Relaxed structures from a DFT study of Re at the coincidence interface of Mo(110) with bcc Ta(110)

They can include metastable forms and reference structures, such as a clean host or a free molecule. Learned potentials proposed many of the starting structures, and made any amorphous part.

A slab (Mo54ReTa32), relaxed in r2SCAN with the first 17 atoms held:
87
Lattice="8.1857 0 0 -2.7286 7.7175 0 0 0 35.09" pbc="T T F"
Ta 0.708 0.125 13.314
Ta 3.364 1.287 13.292
Ta 6.138 2.074 13.314
Ta 0.764 3.126 13.301
Ta 3.575 4.18 13.314
Ta 6.35 4.964 13.292
Ta 0.819 6.128 13.314
Ta 3.491 6.987 13.344
Mo 4.412 0.63 15.666
Mo 1.676 0.697 15.743
Mo 7.089 0.718 15.71
Mo 3.439 3.192 15.743
Mo 6.141 3.328 15.743
Mo -0.281 5.822 15.743
Mo 2.494 5.797 15.71
Mo 5.173 5.881 15.666
Mo 0.693 3.268 15.888
Ta 4.87 0.215 6.508
Ta 7.596 1.195 6.509
Ta 2.14 2.145 6.512
Ta 4.861 3.117 6.508
Ta -0.603 4.087 6.508
Ta 2.13 5.036 6.511
Ta 4.852 6.017 6.506
Ta -0.597 6.976 6.507
Ta 0.762 0.216 8.708
Ta 3.49 1.192 8.712
Ta 6.221 2.143 8.707
Ta 0.769 3.117 8.717
Ta 3.501 4.09 8.711
Ta 6.233 5.041 8.707
Ta 0.776 6.018 8.709
Ta 3.498 6.975 8.706
Ta 4.849 0.234 11.01
Ta 7.581 1.181 11.013
Ta 2.122 2.16 11.031
Ta 4.866 3.118 11.015
Ta -0.585 4.075 11.019
Ta 2.135 5.059 11.021
Ta 4.873 6.005 11.006
Ta -0.598 6.973 11.014
Mo 2.558 1.946 17.946
Mo 3.431 7.118 17.945
Mo -0.21 1.976 17.965
Mo 5.264 1.972 17.959
Mo 1.609 4.546 17.959
Mo -1.162 4.577 17.957
Mo 4.327 4.552 17.973
Mo -2.037 7.132 17.966
Mo 0.71 7.106 17.963
Mo 1.605 0.681 20.17
Mo 4.338 0.687 20.18
Mo 7.068 0.687 20.183
Mo 0.706 3.254 20.176
Mo 3.432 3.266 20.169
Mo 6.157 3.257 20.18
Mo -0.208 5.832 20.173
Mo 2.52 5.832 20.184
Mo 5.242 5.835 20.183
Mo -0.214 1.972 22.412
Mo 2.522 1.971 22.434
Mo 5.252 1.972 22.402
Mo -1.121 4.542 22.409
Mo 1.605 4.547 22.408
Mo 4.336 4.539 22.406
Mo -2.025 7.118 22.403
Mo 0.704 7.116 22.402
Mo 3.429 7.117 22.412
Mo 1.62 0.707 24.62
Mo 4.362 0.673 24.65
Mo 3.412 3.234 24.629
Mo -0.206 5.838 24.639
Mo 2.516 5.812 24.644
Mo 5.246 5.832 24.632
Mo 7.077 0.693 24.658
Mo 6.149 3.247 24.654
Mo 0.682 3.269 24.665
Mo 2.52 1.945 26.734
Re 0.735 7.097 26.715
Mo 5.264 1.932 26.801
Mo -0.244 1.994 26.8
Mo 4.336 4.536 26.804
Mo 1.574 4.578 26.806
Mo -2.011 7.12 26.819
Mo -1.129 4.574 26.882
Mo 3.422 7.09 26.911
Mo 5.205 5.852 28.593

A slab (Mo54ReTa32), relaxed in r2SCAN with the first 17 atoms held:
87
Lattice="8.1857 0 0 -2.7286 7.7175 0 0 0 35.09" pbc="T T F"
Ta 0.708 0.125 13.314
Ta 3.364 1.287 13.292
Ta 6.138 2.074 13.314
Ta 0.764 3.126 13.301
Ta 3.575 4.18 13.314
Ta 6.35 4.964 13.292
Ta 0.819 6.128 13.314
Ta 3.491 6.987 13.344
Mo 4.412 0.63 15.666
Mo 1.676 0.697 15.743
Mo 7.089 0.718 15.71
Mo 3.439 3.192 15.743
Mo 6.141 3.328 15.743
Mo -0.281 5.822 15.743
Mo 2.494 5.797 15.71
Mo 5.173 5.881 15.666
Mo 0.693 3.268 15.888
Re 6.235 5.038 4.868
Ta 4.887 0.203 6.445
Ta 4.903 3.156 6.367
Ta -0.622 6.922 6.366
Ta 7.595 1.183 6.465
Ta 2.125 2.157 6.451
Ta 2.138 5.04 6.469
Ta -0.519 4.027 6.571
Ta 4.794 6.056 6.562
Ta 3.496 1.188 8.634
Ta 0.769 0.21 8.686
Ta 6.224 2.143 8.689
Ta 3.509 4.085 8.688
Ta 0.776 6.016 8.691
Ta 0.817 3.084 8.77
Ta 6.236 5.039 8.813
Ta 3.458 7.003 8.753
Ta 4.833 0.246 10.998
Ta 7.58 1.177 11.002
Ta 2.135 2.151 11.017
Ta 4.878 3.131 11.009
Ta -0.576 4.067 11.028
Ta 2.138 5.062 11.01
Ta 4.87 6.007 11.016
Ta -0.604 6.957 11.007
Mo 2.557 1.948 17.95
Mo 3.429 7.12 17.941
Mo -0.209 1.976 17.964
Mo 5.262 1.973 17.96
Mo 1.61 4.547 17.961
Mo -1.161 4.577 17.954
Mo 4.326 4.554 17.969
Mo -2.038 7.132 17.964
Mo 0.708 7.108 17.964
Mo 1.608 0.688 20.174
Mo 4.342 0.686 20.177
Mo 7.067 0.691 20.184
Mo 0.7 3.262 20.172
Mo 3.429 3.264 20.173
Mo 6.156 3.26 20.176
Mo -0.208 5.836 20.174
Mo 2.518 5.835 20.184
Mo 5.241 5.838 20.179
Mo -0.212 1.973 22.412
Mo 2.519 1.974 22.41
Mo 5.245 1.976 22.41
Mo -1.12 4.549 22.41
Mo 4.339 4.548 22.41
Mo 1.61 4.55 22.412
Mo -2.028 7.119 22.411
Mo 0.698 7.122 22.41
Mo 3.428 7.121 22.41
Mo 1.61 0.689 24.651
Mo 4.338 0.688 24.652
Mo 7.067 0.691 24.653
Mo 0.7 3.262 24.653
Mo 3.428 3.261 24.651
Mo 6.156 3.262 24.651
Mo -0.211 5.834 24.652
Mo 2.517 5.833 24.652
Mo 5.246 5.835 24.653
Mo -0.21 1.976 26.769
Mo 2.522 1.973 26.773
Mo 5.246 1.976 26.773
Mo -1.124 4.55 26.773
Mo 1.608 4.547 26.769
Mo 4.338 4.547 26.773
Mo -2.029 7.12 26.774
Mo 0.698 7.12 26.773
Mo 3.428 7.12 26.773

A slab (Mo54ReTa32), relaxed in r2SCAN with the first 17 atoms held:
87
Lattice="8.1857 0 0 -2.7286 7.7175 0 0 0 35.09" pbc="T T F"
Ta 0.708 0.125 13.314
Ta 3.364 1.287 13.292
Ta 6.138 2.074 13.314
Ta 0.764 3.126 13.301
Ta 3.575 4.18 13.314
Ta 6.35 4.964 13.292
Ta 0.819 6.128 13.314
Ta 3.491 6.987 13.344
Mo 4.412 0.63 15.666
Mo 1.676 0.697 15.743
Mo 7.089 0.718 15.71
Mo 3.439 3.192 15.743
Mo 6.141 3.328 15.743
Mo -0.281 5.822 15.743
Mo 2.494 5.797 15.71
Mo 5.173 5.881 15.666
Mo 0.693 3.268 15.888
Ta 4.87 0.215 6.508
Ta 7.596 1.195 6.509
Ta 2.141 2.146 6.512
Ta 4.862 3.117 6.508
Ta -0.602 4.087 6.508
Ta 2.13 5.037 6.511
Ta 4.852 6.017 6.505
Ta -0.597 6.976 6.507
Ta 0.762 0.216 8.708
Ta 3.49 1.193 8.712
Ta 6.222 2.143 8.707
Ta 0.769 3.117 8.717
Ta 3.501 4.09 8.711
Ta 6.233 5.041 8.707
Ta 0.776 6.018 8.709
Ta 3.498 6.975 8.706
Ta 4.849 0.234 11.01
Ta 7.581 1.181 11.013
Ta 2.122 2.161 11.031
Ta 4.866 3.118 11.015
Ta -0.585 4.075 11.019
Ta 2.135 5.059 11.021
Ta 4.873 6.005 11.006
Ta -0.598 6.973 11.014
Mo 2.558 1.951 17.947
Mo 3.43 7.123 17.945
Mo -0.21 1.98 17.963
Mo 5.263 1.976 17.959
Mo -1.163 4.581 17.957
Mo 1.608 4.551 17.959
Mo 4.325 4.557 17.971
Mo -2.038 7.136 17.966
Mo 0.709 7.111 17.963
Mo 1.605 0.689 20.169
Mo 4.338 0.694 20.182
Mo 7.066 0.696 20.184
Mo 0.704 3.264 20.178
Mo 3.431 3.273 20.169
Mo 6.155 3.266 20.176
Mo -0.209 5.842 20.174
Mo 2.519 5.841 20.184
Mo 5.242 5.843 20.182
Mo -0.217 1.986 22.405
Mo 2.519 1.982 22.432
Mo 5.25 1.979 22.404
Mo -1.122 4.557 22.414
Mo 1.602 4.561 22.405
Mo 4.335 4.551 22.402
Mo -2.026 7.131 22.402
Mo 0.704 7.127 22.404
Mo 3.429 7.127 22.413
Mo 1.625 0.722 24.616
Mo 3.411 3.246 24.616
Mo 6.145 3.263 24.65
Mo 5.244 5.844 24.641
Mo 4.362 0.681 24.657
Mo 7.076 0.709 24.651
Mo 0.673 3.288 24.658
Mo 2.512 5.828 24.65
Mo -0.208 5.858 24.651
Mo 2.519 1.984 26.718
Mo -0.239 2.018 26.79
Mo 5.274 1.954 26.793
Mo 4.32 4.533 26.817
Mo 1.571 4.574 26.791
Mo 0.735 7.115 26.794
Mo -2.016 7.157 26.817
Mo -1.155 4.585 26.901
Mo 3.459 7.106 26.904
Re 5.242 5.847 28.56
